Relaxed surfaces of KC16Ca4Hg2Tl (C2/m)

Miller indices refer to the conventional cell with roughly a = 8.6 Å, b = 5.0 Å, c = 17.4 Å, beta = 90.5°. A slab's termination, or an adsorbate's site, needn't be the most stable one. Unless it was free, the lattice is the bulk crystal's, which may come from another functional.

A (001) slab (32 C, 8 Ca, 4 Hg, 2 K and 2 Tl atoms), relaxed in r2SCAN+rVV10 with the first 14 atoms held:
48
Lattice="4.9692 0 0 0 8.6031 0 0 0 32.9629" pbc="T T F"
Ca 2.485 4.296 12.76
Ca 0 8.598 12.76
Hg 0 2.86 14.215
Hg 2.485 7.161 14.215
Ca 2.485 1.427 15.251
Ca 0 5.728 15.251
Tl 2.485 4.293 16.481
Tl 0 8.595 16.481
Ca 0 2.858 17.712
Ca 2.485 7.159 17.712
Hg 2.485 1.425 18.748
Hg 0 5.726 18.748
Ca 2.485 4.29 20.202
Ca 0 8.591 20.202
K 2.485 8.598 7.75
C 1.244 0.698 10.385
C 3.725 0.698 10.385
C 0 1.418 10.359
C 2.485 1.416 10.403
C 0 2.847 10.37
C 2.485 2.845 10.356
C 1.239 3.562 10.35
C 3.73 3.562 10.35
C 1.239 4.993 10.351
C 3.73 4.993 10.351
C 0 5.709 10.373
C 2.485 5.711 10.351
C 0 7.137 10.361
C 2.485 7.14 10.396
C 1.244 7.857 10.383
C 3.725 7.857 10.383
C 1.245 0.722 22.612
C 3.724 0.722 22.612
C 0 1.44 22.607
C 2.485 1.438 22.593
C 0 2.869 22.56
C 2.485 2.866 22.604
C 1.241 3.587 22.578
C 3.728 3.587 22.578
C 1.241 5.03 22.58
C 3.729 5.03 22.58
C 0 5.748 22.567
C 2.485 5.75 22.602
C 0 7.176 22.611
C 2.485 7.179 22.59
C 1.245 7.895 22.612
C 3.724 7.895 22.612
K 0 4.29 25.213

A (001) slab (16 C, 4 Ca, 2 Hg, 1 K and 1 Tl atoms), relaxed in r2SCAN+rVV10 with the first 5 atoms held:
24
Lattice="4.9692 0 0 -2.4846 4.3016 0 0 0 30.3734" pbc="T T F"
Ca 2.485 4.296 12.76
Hg 0 2.86 14.215
Ca 2.485 1.427 15.251
Tl 2.485 4.293 16.481
Ca 0 2.858 17.712
K 2.485 0.009 7.688
C 1.245 0.712 10.388
C 3.724 0.712 10.388
C 0 1.431 10.365
C 2.485 1.429 10.407
C 0 2.86 10.4
C 2.485 2.858 10.367
C -1.24 3.576 10.386
C 1.24 3.576 10.386
Hg 2.485 1.425 18.762
Ca 2.485 4.294 20.184
C 1.245 0.716 22.635
C 3.725 0.716 22.635
C 0 1.433 22.633
C 2.485 1.432 22.621
C 0 2.865 22.616
C 2.485 2.863 22.635
C -1.24 3.581 22.634
C 1.24 3.581 22.634
